Relaxed point defects in Fe2NiCuPt2 (Fdd2)

Each is one defect in a periodic cell, named by the atoms that it adds and removes. Nearby atoms may have rearranged, and its site needn't be the most stable one. Unless it was free, the lattice is the bulk crystal's, which may come from another functional.

One Fe vacancy (Cu12Fe23Ni12Pt24, net moment 88.1 μB), relaxed in r2SCAN:
71
Lattice="-5.4624 -3.559 7.9982 5.4624 -3.559 7.9982 -2.7312 10.677 0" pbc="T T T"
Fe 0.004 0.017 0.027
Pt -1.369 1.804 1.377
Pt -1.375 5.309 1.352
Cu 0.004 3.563 2.727
Cu -2.746 7.104 2.704
Ni 0.005 0.024 2.768
Ni -2.768 3.558 2.769
Fe -1.372 -1.776 4.009
Fe -1.361 1.791 3.997
Fe 1.378 1.789 4.015
Fe -4.101 5.317 3.99
Fe -1.373 5.333 4.017
Fe -1.374 8.892 3.984
Pt -2.706 0.019 5.374
Pt 0.001 0.003 5.37
Pt 2.707 -0.017 5.367
Pt -2.728 3.544 5.389
Pt 0 3.563 5.364
Pt -5.46 7.112 5.374
Pt -2.733 7.115 5.353
Pt -0.006 7.129 5.379
Cu -4.076 -1.765 6.715
Cu 1.299 -1.755 6.741
Cu -1.298 1.753 6.749
Cu -4.097 5.33 6.716
Cu 1.366 5.351 6.719
Ni -1.368 -1.803 6.751
Ni 4.084 -1.772 6.77
Ni -4.087 1.768 6.776
Ni 1.37 1.803 6.753
Ni -1.367 5.342 6.769
Fe -0.004 -3.565 8.016
Fe 2.721 -3.542 7.987
Fe -5.46 0.001 7.983
Fe -2.64 0 8.032
Fe 2.64 -0.003 8.027
Fe -5.466 3.542 8.022
Fe -2.717 3.545 7.991
Fe 0.006 3.567 8.023
Fe 2.724 3.557 7.993
Fe -5.458 7.118 7.992
Pt -4.089 -1.752 9.353
Pt -1.351 -1.779 9.359
Pt 1.353 -1.781 9.352
Pt -4.091 1.762 9.379
Pt -1.353 1.779 9.357
Pt 1.348 1.768 9.358
Pt -6.829 5.337 9.375
Pt -4.097 5.326 9.359
Pt -1.364 5.343 9.382
Pt 1.367 5.353 9.361
Cu -2.724 -3.552 10.706
Cu 2.727 -3.542 10.713
Cu -0.004 -0.006 10.687
Cu -2.718 3.552 10.713
Ni -0.005 -3.557 10.77
Ni -2.698 0 10.764
Ni -5.471 3.538 10.758
Ni 0.008 3.555 10.766
Fe -1.364 -5.34 12.011
Fe 1.378 -5.331 11.992
Fe -1.367 -1.781 11.986
Fe 1.357 -1.781 12.013
Fe -4.096 1.79 11.997
Fe -1.355 1.774 12.018
Pt -0.001 -3.56 13.376
Pt -2.731 0.009 13.377
Pt -0.001 -0.016 13.371
Pt -2.728 3.571 13.362
Cu -1.389 -1.797 14.714
Ni -1.363 1.782 14.767
